Relaxed structures: CaSnO3/Ba0.5Pb0.5HfO3 on SrSnO3(001)

Each layer is strained to the substrate's lattice, and an alloy is one ordered cell. In a superlattice, the layers' middles were held while the interfaces relaxed.

A superlattice of the two layers (Ba5Ca13Hf11O72Pb6Sn13), relaxed in r2SCAN:
120
Lattice="5.723 0 0 0 5.723 0 0 -0.0721 48.5766" pbc="T T T"
Hf 5.722 0.049 0.023
Sn 2.904 2.899 0.019
O 4.077 1.215 0.214
O 4.587 4.027 0.277
O 2.595 2.908 2.104
O 0.178 5.608 2.13
Ba 2.878 5.715 2.13
Pb 0.037 2.97 2.159
O 4.481 1.607 4.124
Hf 2.841 2.843 4.232
O 4.091 4.467 4.16
Hf 0.008 5.711 4.24
O 1.655 1.186 4.297
O 1.205 4.05 4.395
O 3.027 2.823 6.346
Ba 2.852 5.687 6.341
O 5.64 0.054 6.355
Pb 5.618 2.774 6.368
O 1.186 1.651 8.409
O 1.67 4.504 8.427
O 4.053 1.167 8.504
Hf 2.861 2.835 8.466
O 4.537 4.02 8.522
Hf 0 5.697 8.466
Pb 0.102 2.829 10.582
O 2.715 2.829 10.582
O 0.062 5.69 10.582
Ba 2.875 5.69 10.582
O 4.537 1.638 12.642
O 1.67 1.154 12.737
Hf 2.861 2.822 12.699
O 4.053 4.491 12.66
Hf 0 5.684 12.699
O 1.186 4.006 12.755
O 3.008 2.816 14.815
Pb 5.621 2.816 14.815
Ba 2.848 5.677 14.815
O 5.661 5.677 14.815
O 1.2 1.607 16.868
Hf 2.854 2.814 16.933
O 1.66 4.472 16.88
Hf 5.719 5.679 16.929
O 4.06 1.15 16.994
O 4.524 4.003 16.963
Pb 0.089 2.912 19.021
O 2.68 2.824 19.056
O 0.066 5.544 19.057
Ba 2.86 5.691 19.07
O 4.545 1.636 20.894
Hf 2.872 2.814 21.167
O 1.163 3.978 21.216
O 3.959 4.535 21.219
Hf 5.699 5.673 21.171
O 1.687 1.087 21.377
Ca 2.948 0.101 23.189
O 5.334 0.06 23.229
O 3.188 2.563 23.224
Pb 5.698 2.752 23.206
O 1.796 4.551 24.81
O 1.162 1.646 24.983
Sn 2.862 2.787 25.227
Sn 0.054 5.622 25.217
O 4.591 3.954 25.544
O 4.056 1.108 25.599
Ca 2.936 5.403 27.147
O 0.598 0.111 27.177
Ca 5.684 2.495 27.153
O 2.296 3.049 27.172
O 4.035 1.102 28.69
O 4.576 3.956 28.688
Sn 2.877 2.797 29.117
Sn 0.007 5.644 29.12
O 1.17 1.62 29.513
O 1.707 4.477 29.55
Ca 2.802 0.203 31.067
O 3.467 2.559 31.064
Ca 0.073 3.061 31.058
O 5.125 5.423 31.063
O 1.159 1.622 32.597
O 1.702 4.483 32.597
Sn 2.861 2.789 33.01
Sn 0 5.651 33.01
O 4.021 1.096 33.423
O 4.564 3.957 33.423
O 0.598 0.156 34.956
Ca 5.662 2.516 34.956
O 2.264 3.017 34.956
Ca 2.923 5.378 34.956
O 4.021 1.096 36.489
O 4.564 3.957 36.489
Sn 2.861 2.789 36.902
Sn 0 5.651 36.902
O 1.159 1.622 37.315
O 1.702 4.483 37.315
Ca 2.8 0.201 38.848
O 3.459 2.561 38.848
Ca 0.061 3.063 38.848
O 5.125 5.423 38.848
O 1.164 1.621 40.373
O 1.702 4.483 40.375
Sn 2.862 2.792 40.793
Sn 0.005 5.654 40.792
O 4.028 1.103 41.211
O 4.565 3.963 41.205
O 0.613 0.168 42.735
Ca 5.657 2.521 42.74
O 2.26 3.022 42.738
Ca 2.94 5.381 42.747
O 4.026 1.098 44.284
O 4.57 3.966 44.259
Sn 2.861 2.798 44.681
Sn 0.019 5.652 44.677
O 1.163 1.632 45.123
O 1.722 4.5 45.107
Ca 2.861 0.207 46.636
O 3.437 2.607 46.616
O 5.206 5.446 46.623
Ca 0.054 3.056 46.67
O 1.253 1.592 48.311
O 1.701 4.467 48.28
